Crystal record: CuSnSbTe (R3m)

This crystal was modelled from CuSiAsS (R3m; itself a constructed crystal) by replacing S by Te, then replacing Si by Sn, then replacing As by Sb.

Method
Structure relaxed by r2SCAN in our DFT code. Relaxed separately: PBEsol (our DFT code), the machine-learned potential PET-MAD-S 1.6 and the hybrid HSE06 (our DFT code).

Computing times, on virtual CPUs of a shared AMD EPYC server
Method | k-points | One run
r2SCAN (our DFT code) | 11×11×11 | 2 min on 1 CPU
PBEsol (our DFT code) | 11×11×11 | 70 s on 1 CPU
LAK (VASP) | 11×11×11 | not given
MS-PBEl (VASP) | 11×11×11 | not given
HSE12s (our DFT code) | 9×9×9 | 80 s on 8 CPUs
HSE06 (our DFT code) | 9×9×9 | 78 s on 8 CPUs
PET-MAD-S 1.6 | n/a | under 1 s on 1 CPU
One run is the wall time to compute the 4-atom cell from scratch, at fixed geometry with those k-points, plus any analysis of its bands, orbitals and charges, which differs between methods.

The Fermi velocity is from interpolated bands, which at times puts it 10 to 20% too low. HSE06 tends to make a metal's bands too wide and its moments too large, so a GGA is often nearer to measurement. The density of states is a broadened average over interpolated bands, and can be 20% or more from the value at the Fermi level itself.

Properties
Property | Method and value
Formation energy (eV/atom) | r2SCAN gives −0.091, PBEsol gives −0.026, PET-MAD-S 1.6 gives −0.083, HSE06 gives −0.149
Volume per atom (Å³) | r2SCAN gives 30.07, PBEsol gives 29.33, PET-MAD-S 1.6 gives 30.18, HSE06 gives 30.24
Bulk modulus (GPa) | PBEsol gives 51, PET-MAD-S 1.6 gives 47
Density of states at E_F (states/eV per atom) | r2SCAN gives 0.12, PBEsol gives 0.16
Shear modulus (GPa) | PBEsol gives 20, PET-MAD-S 1.6 gives 18
Debye temperature from elasticity (K) | PBEsol gives 197, PET-MAD-S 1.6 gives 188
Highest phonon at Γ (cm⁻¹) | r2SCAN gives 200, PBEsol gives 197, PET-MAD-S 1.6 gives 195, HSE06 gives 208
Mean Fermi velocity (10⁵ m/s) | PBEsol gives 5.2

It has no band gap in r2SCAN, and the states at the Fermi level are mainly Te p, Sb p and Cu d.

Stability
At 0 K, r2SCAN finds no imaginary vibration at the zone centre.

Structure
The crystal is trigonal (R3m). Its primitive cell in POSCAR format:
CuSnSbTe
1.0
-4.3899 0 0
2.1949 -3.8017 0
2.1949 1.2672 7.2077
Sn Te Cu Sb
1 1 1 1
Direct
0.0256 0.5128 0.5383
0.2837 0.6419 0.9256
0.9998 0.9999 0.9998
0.2391 0.1195 0.3586